Relaxed structures: LaMo2Si2C

In LaMo2Si2C, one Si atom in 8 was replaced by Al, Ge or Sn. All runs used one cell of 24 atoms, in which the atoms and the lattice relaxed.

LaMo2Si2C (P4/mmm), relaxed in r2SCAN+SOC:
{"group": "P4/mmm", "cell": {"a": 4.235, "c": 5.482}, "sites": [["C", "1b", 0, 0, 0.5], ["La", "1a", 0, 0, 0], ["Mo", "2e", 0, 0.5, 0.5], ["Si", "2h", 0.5, 0.5, 0.2248]]}

LaMo2Si2C (P4/mmm), relaxed in HSE06:
{"group": "P4/mmm", "cell": {"a": 4.208, "c": 5.465}, "sites": [["C", "1b", 0, 0, 0.5], ["La", "1a", 0, 0, 0], ["Mo", "2e", 0, 0.5, 0.5], ["Si", "2h", 0.5, 0.5, 0.2242]]}

LaMo2Si2C (P4/mmm), relaxed in HSEsol:
{"group": "P4/mmm", "cell": {"a": 4.186, "c": 5.43}, "sites": [["C", "1b", 0, 0, 0.5], ["La", "1a", 0, 0, 0], ["Mo", "2e", 0, 0.5, 0.5], ["Si", "2h", 0.5, 0.5, 0.2245]]}

Al substituting for Si in LaMo2Si2C (P4/mmm), 1 in 8, relaxed in r2SCAN:
{"group": "I4mm", "cell": {"a": 8.479, "c": 11.04}, "sites": [["Al", "2a", 0, 0, 0.3609], ["C", "8c", 0.2492, 0.2492, 0.5015], ["La", "8c", 0.249, 0.249, 0.7499], ["Mo", "8d", 0, 0.2499, 0.9984], ["Mo", "8d", 0, 0.2532, 0.5029], ["Si", "2a", 0, 0, 0.1325], ["Si", "2a", 0, 0, 0.6354], ["Si", "2a", 0, 0, 0.8619], ["Si", "4b", 0, 0.5, 0.1368], ["Si", "4b", 0, 0.5, 0.3627]]}

Al substituting for Si in LaMo2Si2C (P4/mmm), 1 in 8, relaxed in PBEsol:
{"group": "I4mm", "cell": {"a": 8.416, "c": 10.937}, "sites": [["Al", "2a", 0, 0, 0.3602], ["C", "8c", 0.2492, 0.2492, 0.5009], ["La", "8c", 0.2487, 0.2487, 0.7498], ["Mo", "8d", 0, 0.25, 0.9986], ["Mo", "8d", 0, 0.2531, 0.5033], ["Si", "2a", 0, 0, 0.1324], ["Si", "2a", 0, 0, 0.6359], ["Si", "2a", 0, 0, 0.8615], ["Si", "4b", 0, 0.5, 0.1374], ["Si", "4b", 0, 0.5, 0.3624]]}

Al substituting for Si in LaMo2Si2C (P4/mmm), 1 in 8, relaxed in r2SCAN+SOC:
{"group": "I4mm", "cell": {"a": 8.478, "c": 11.042}, "sites": [["Al", "2a", 0, 0, 0.3608], ["C", "8c", 0.2492, 0.2492, 0.5014], ["La", "8c", 0.249, 0.249, 0.7498], ["Mo", "8d", 0, 0.2499, 0.9985], ["Mo", "8d", 0, 0.2532, 0.5028], ["Si", "2a", 0, 0, 0.1326], ["Si", "2a", 0, 0, 0.6355], ["Si", "2a", 0, 0, 0.8619], ["Si", "4b", 0, 0.5, 0.1369], ["Si", "4b", 0, 0.5, 0.3626]]}

Al substituting for Si in LaMo2Si2C (P4/mmm), 1 in 8, relaxed in HSE06:
{"group": "I4mm", "cell": {"a": 8.424, "c": 11.012}, "sites": [["Al", "2a", 0, 0, 0.3607], ["C", "8c", 0.2492, 0.2492, 0.5016], ["La", "8c", 0.2488, 0.2488, 0.7496], ["Mo", "8d", 0, 0.2499, 0.9985], ["Mo", "8d", 0, 0.2531, 0.5029], ["Si", "2a", 0, 0, 0.1329], ["Si", "2a", 0, 0, 0.6357], ["Si", "2a", 0, 0, 0.8614], ["Si", "4b", 0, 0.5, 0.1371], ["Si", "4b", 0, 0.5, 0.3624]]}

Al substituting for Si in LaMo2Si2C (P4/mmm), 1 in 8, relaxed in HSEsol:
{"group": "I4mm", "cell": {"a": 8.38, "c": 10.943}, "sites": [["Al", "2a", 0, 0, 0.3607], ["C", "8c", 0.2492, 0.2492, 0.5015], ["La", "8c", 0.2488, 0.2488, 0.7497], ["Mo", "8d", 0, 0.2499, 0.9984], ["Mo", "8d", 0, 0.2531, 0.503], ["Si", "2a", 0, 0, 0.1326], ["Si", "2a", 0, 0, 0.6357], ["Si", "2a", 0, 0, 0.8615], ["Si", "4b", 0, 0.5, 0.1371], ["Si", "4b", 0, 0.5, 0.3625]]}

Ge substituting for Si in LaMo2Si2C (P4/mmm), 1 in 8, relaxed in r2SCAN:
{"group": "I4mm", "cell": {"a": 8.476, "c": 11.0}, "sites": [["C", "8c", 0.2496, 0.2496, 0.4987], ["Ge", "2a", 0, 0, 0.3571], ["La", "8c", 0.2495, 0.2495, 0.7502], ["Mo", "8d", 0, 0.2505, 0.0002], ["Mo", "8d", 0, 0.251, 0.5023], ["Si", "2a", 0, 0, 0.1316], ["Si", "2a", 0, 0, 0.6388], ["Si", "2a", 0, 0, 0.863], ["Si", "4b", 0, 0.5, 0.1386], ["Si", "4b", 0, 0.5, 0.3632]]}

Ge substituting for Si in LaMo2Si2C (P4/mmm), 1 in 8, relaxed in PBEsol:
{"group": "I4mm", "cell": {"a": 8.412, "c": 10.896}, "sites": [["C", "8c", 0.2496, 0.2496, 0.4992], ["Ge", "2a", 0, 0, 0.3572], ["La", "8c", 0.2495, 0.2495, 0.7502], ["Mo", "8d", 0, 0.2505, 0.0001], ["Mo", "8d", 0, 0.2509, 0.502], ["Si", "2a", 0, 0, 0.1321], ["Si", "2a", 0, 0, 0.639], ["Si", "2a", 0, 0, 0.8627], ["Si", "4b", 0, 0.5, 0.1387], ["Si", "4b", 0, 0.5, 0.3629]]}

Ge substituting for Si in LaMo2Si2C (P4/mmm), 1 in 8, relaxed in r2SCAN+SOC:
{"group": "I4mm", "cell": {"a": 8.475, "c": 11.0}, "sites": [["C", "8c", 0.2496, 0.2496, 0.4988], ["Ge", "2a", 0, 0, 0.357], ["La", "8c", 0.2495, 0.2495, 0.7502], ["Mo", "8d", 0, 0.2505, 0.0003], ["Mo", "8d", 0, 0.251, 0.5022], ["Si", "2a", 0, 0, 0.1317], ["Si", "2a", 0, 0, 0.6389], ["Si", "2a", 0, 0, 0.863], ["Si", "4b", 0, 0.5, 0.1386], ["Si", "4b", 0, 0.5, 0.3632]]}

Ge substituting for Si in LaMo2Si2C (P4/mmm), 1 in 8, relaxed in HSE06:
{"group": "I4mm", "cell": {"a": 8.422, "c": 10.966}, "sites": [["C", "8c", 0.2497, 0.2497, 0.4984], ["Ge", "2a", 0, 0, 0.3574], ["La", "8c", 0.2494, 0.2494, 0.7503], ["Mo", "8d", 0, 0.2503, 0.0003], ["Mo", "8d", 0, 0.251, 0.5022], ["Si", "2a", 0, 0, 0.1325], ["Si", "2a", 0, 0, 0.6387], ["Si", "2a", 0, 0, 0.8624], ["Si", "4b", 0, 0.5, 0.1389], ["Si", "4b", 0, 0.5, 0.363]]}

Ge substituting for Si in LaMo2Si2C (P4/mmm), 1 in 8, relaxed in HSEsol:
{"group": "I4mm", "cell": {"a": 8.378, "c": 10.894}, "sites": [["C", "8c", 0.2497, 0.2497, 0.4984], ["Ge", "2a", 0, 0, 0.3576], ["La", "8c", 0.2495, 0.2495, 0.7503], ["Mo", "8d", 0, 0.2504, 0.0004], ["Mo", "8d", 0, 0.2509, 0.5022], ["Si", "2a", 0, 0, 0.1326], ["Si", "2a", 0, 0, 0.6386], ["Si", "2a", 0, 0, 0.8626], ["Si", "4b", 0, 0.5, 0.1388], ["Si", "4b", 0, 0.5, 0.3631]]}

Sn substituting for Si in LaMo2Si2C (P4/mmm), 1 in 8, relaxed in r2SCAN:
{"group": "I4mm", "cell": {"a": 8.507, "c": 11.112}, "sites": [["C", "8c", 0.2493, 0.2493, 0.5001], ["La", "8c", 0.2459, 0.2459, 0.7497], ["Mo", "8d", 0, 0.2513, 0.9991], ["Mo", "8d", 0, 0.2542, 0.506], ["Si", "2a", 0, 0, 0.12], ["Si", "2a", 0, 0, 0.6382], ["Si", "2a", 0, 0, 0.8631], ["Si", "4b", 0, 0.5, 0.1399], ["Si", "4b", 0, 0.5, 0.3641], ["Sn", "2a", 0, 0, 0.351]]}

Sn substituting for Si in LaMo2Si2C (P4/mmm), 1 in 8, relaxed in PBEsol:
{"group": "I4mm", "cell": {"a": 8.442, "c": 11.008}, "sites": [["C", "8c", 0.2493, 0.2493, 0.5001], ["La", "8c", 0.246, 0.246, 0.7497], ["Mo", "8d", 0, 0.2515, 0.9992], ["Mo", "8d", 0, 0.254, 0.506], ["Si", "2a", 0, 0, 0.1203], ["Si", "2a", 0, 0, 0.6386], ["Si", "2a", 0, 0, 0.8628], ["Si", "4b", 0, 0.5, 0.1402], ["Si", "4b", 0, 0.5, 0.3637], ["Sn", "2a", 0, 0, 0.3507]]}

Sn substituting for Si in LaMo2Si2C (P4/mmm), 1 in 8, relaxed in r2SCAN+SOC:
{"group": "I4mm", "cell": {"a": 8.507, "c": 11.112}, "sites": [["C", "8c", 0.2492, 0.2492, 0.5001], ["La", "8c", 0.2459, 0.2459, 0.7497], ["Mo", "8d", 0, 0.2513, 0.9992], ["Mo", "8d", 0, 0.2542, 0.5059], ["Si", "2a", 0, 0, 0.12], ["Si", "2a", 0, 0, 0.6383], ["Si", "2a", 0, 0, 0.8631], ["Si", "4b", 0, 0.5, 0.1399], ["Si", "4b", 0, 0.5, 0.364], ["Sn", "2a", 0, 0, 0.3509]]}

Sn substituting for Si in LaMo2Si2C (P4/mmm), 1 in 8, relaxed in HSE06:
{"group": "I4mm", "cell": {"a": 8.451, "c": 11.079}, "sites": [["C", "8c", 0.2494, 0.2494, 0.5001], ["La", "8c", 0.2457, 0.2457, 0.7496], ["Mo", "8d", 0, 0.2511, 0.9992], ["Mo", "8d", 0, 0.2542, 0.506], ["Si", "2a", 0, 0, 0.1212], ["Si", "2a", 0, 0, 0.6381], ["Si", "2a", 0, 0, 0.862], ["Si", "4b", 0, 0.5, 0.1403], ["Si", "4b", 0, 0.5, 0.3638], ["Sn", "2a", 0, 0, 0.3513]]}

Sn substituting for Si in LaMo2Si2C (P4/mmm), 1 in 8, relaxed in HSEsol:
{"group": "I4mm", "cell": {"a": 8.406, "c": 11.006}, "sites": [["C", "8c", 0.2494, 0.2494, 0.4998], ["La", "8c", 0.2459, 0.2459, 0.7496], ["Mo", "8d", 0, 0.2511, 0.9993], ["Mo", "8d", 0, 0.254, 0.506], ["Si", "2a", 0, 0, 0.1213], ["Si", "2a", 0, 0, 0.6381], ["Si", "2a", 0, 0, 0.8622], ["Si", "4b", 0, 0.5, 0.1401], ["Si", "4b", 0, 0.5, 0.3639], ["Sn", "2a", 0, 0, 0.3514]]}
